Relaxed surfaces of CaNa4Bi2 (R-3m)

Miller indices refer to the conventional cell with roughly a = 5.2 Å, c = 24.5 Å. A slab's termination, or an adsorbate's site, needn't be the most stable one. Unless it was free, the lattice is the bulk crystal's, which may come from another functional.

A (0001) slab (4 Bi, 2 Ca and 8 Na atoms), relaxed in r2SCAN+rVV10:
14
Lattice="5.2763 0 0 -2.6382 4.5694 0 0 0 30.6301" pbc="T T F"
Na 0 0 7.585
Bi 2.638 1.523 9.117
Na 0 3.046 9.4
Ca 0 0 11.023
Na 2.638 1.523 12.66
Bi 0 3.046 12.869
Na 0 0 14.527
Na 0 3.046 16.103
Bi 0 0 17.761
Na 2.638 1.523 17.97
Ca 0 3.046 19.607
Na 0 0 21.23
Bi 2.638 1.523 21.514
Na 0 3.046 23.045

A (01-12) slab (16 Bi, 8 Ca and 32 Na atoms), relaxed in r2SCAN+rVV10 with the first 30 atoms held:
56
Lattice="9.1157 0 0 0 10.5526 0 0 0 32.2469" pbc="T T F"
Ca 7.589 2.638 11.817
Ca 7.589 7.914 11.817
Na 5.498 0 12.692
Na 5.498 5.276 12.692
Na 1.78 2.638 12.989
Na 1.78 7.914 12.989
Bi 8.817 0 13.868
Bi 8.817 5.276 13.868
Bi 4.834 2.638 14.072
Bi 4.834 7.914 14.072
Na 2.754 0 14.951
Na 2.754 5.276 14.951
Na 8.152 2.638 15.249
Na 8.152 7.914 15.249
Ca 6.062 0 16.123
Ca 6.062 5.276 16.123
Na 3.971 2.638 16.998
Na 3.971 7.914 16.998
Na 0.253 0 17.296
Na 0.253 5.276 17.296
Bi 7.29 2.638 18.175
Bi 7.29 7.914 18.175
Bi 3.307 0 18.379
Bi 3.307 5.276 18.379
Na 1.227 2.638 19.257
Na 1.227 7.914 19.257
Na 6.625 0 19.555
Na 6.625 5.276 19.555
Ca 4.535 2.638 20.43
Ca 4.535 7.914 20.43
Na 3.037 0 8.233
Na 7.564 2.8 8.289
Na 7.564 7.753 8.289
Na 3.067 5.276 8.732
Bi 6 0 9.666
Bi 1.408 2.554 9.684
Bi 1.408 7.998 9.684
Bi 6.284 5.276 9.753
Ca 9.011 0 10.233
Na 4.427 2.802 10.457
Na 4.427 7.75 10.457
Na 0.302 5.276 10.619
Na 2.904 0 11.324
Na 0.104 5.276 20.923
Na 2.705 0 21.628
Na 7.696 2.474 21.79
Na 7.696 8.079 21.79
Ca 3.112 5.276 22.014
Bi 5.839 0 22.494
Bi 1.599 2.722 22.563
Bi 6.124 5.276 22.581
Bi 1.599 7.831 22.563
Na 9.056 0 23.515
Na 4.56 2.476 23.958
Na 9.087 5.276 24.014
Na 4.56 8.076 23.958

A (01-15) slab (16 Bi, 8 Ca and 32 Na atoms), relaxed in r2SCAN+rVV10 with the first 22 atoms held:
56
Lattice="10.5526 0 0 2.6382 11.481 0 0 0 28.6977" pbc="T T F"
Na 2.638 5.181 12.021
Na 7.914 5.181 12.021
Bi 5.276 7.438 11.987
Bi 10.553 7.438 11.987
Na 2.638 1.983 13.257
Na 7.914 1.983 13.257
Bi 2.638 11.207 13.292
Bi 7.914 11.207 13.292
Ca 2.638 7.807 14.349
Ca 7.914 7.807 14.349
Na 5.276 10.073 14.322
Na 10.553 10.073 14.322
Na 5.276 5.541 14.376
Na 10.553 5.541 14.376
Na 5.276 2.15 15.44
Na 10.553 2.15 15.44
Bi 2.638 4.407 15.406
Bi 7.914 4.407 15.406
Bi 5.276 8.176 16.711
Bi 10.553 8.176 16.711
Na 2.638 10.433 16.677
Na 7.914 10.433 16.677
Na 5.469 9.199 7.372
Na 8.334 0.397 7.619
Na 1.444 1.418 7.59
Na 10.915 8.394 8.431
Bi 8.212 10.183 8.36
Bi 2.869 10.301 8.489
Ca 5.226 1.714 8.562
Na 5.198 5.194 9.731
Bi 7.81 2.834 9.867
Bi 2.735 2.867 9.975
Na 10.535 4.663 9.983
Na 7.896 7.973 10.436
Na 10.524 1.303 10.602
Ca 5.579 10.706 10.741
Na 2.676 8.721 11.031
Ca 10.191 10.77 10.959
Na 5.302 2.541 11.806
Na 2.612 1.592 16.892
Ca 10.914 4.844 17.739
Na 7.877 6.893 17.667
Ca 4.974 4.908 17.956
Na 7.943 2.83 18.095
Na 2.656 7.641 18.261
Bi 5.18 1.266 18.722
Na 10.57 10.951 18.715
Bi 10.658 1.299 18.831
Na 5.355 10.42 18.967
Ca 2.689 2.419 20.136
Bi 7.684 5.313 20.209
Bi 2.341 5.43 20.337
Na 10.19 7.219 20.266
Na 6.47 2.715 21.108
Na 10.133 3.735 21.079
Na 5.084 6.415 21.325

A (10-11) slab (6 Bi, 3 Ca and 12 Na atoms), relaxed in r2SCAN+rVV10:
21
Lattice="5.2763 0 0 -2.6382 8.7256 0 0 0 29.4317" pbc="T T F"
Na 2.636 6.221 7.517
Bi -0.002 6.643 9.107
Na -0.001 3.479 9.578
Ca 2.637 8.606 10.436
Na 2.637 5.172 10.799
Bi 2.638 1.972 11.21
Na -0.001 7.102 12.118
Na 0 2.277 12.826
Bi 2.638 7.442 13.618
Na 2.638 4.241 14.017
Ca 2.638 0.798 14.716
Na 0 6.08 15.415
Bi 0.001 2.879 15.814
Na 2.638 8.044 16.606
Na 2.639 3.219 17.313
Bi 0 8.349 18.222
Na 0.001 5.149 18.633
Ca 0.001 1.715 18.996
Na 2.639 6.842 19.854
Bi 2.64 3.678 20.325
Na 0.002 4.099 21.914
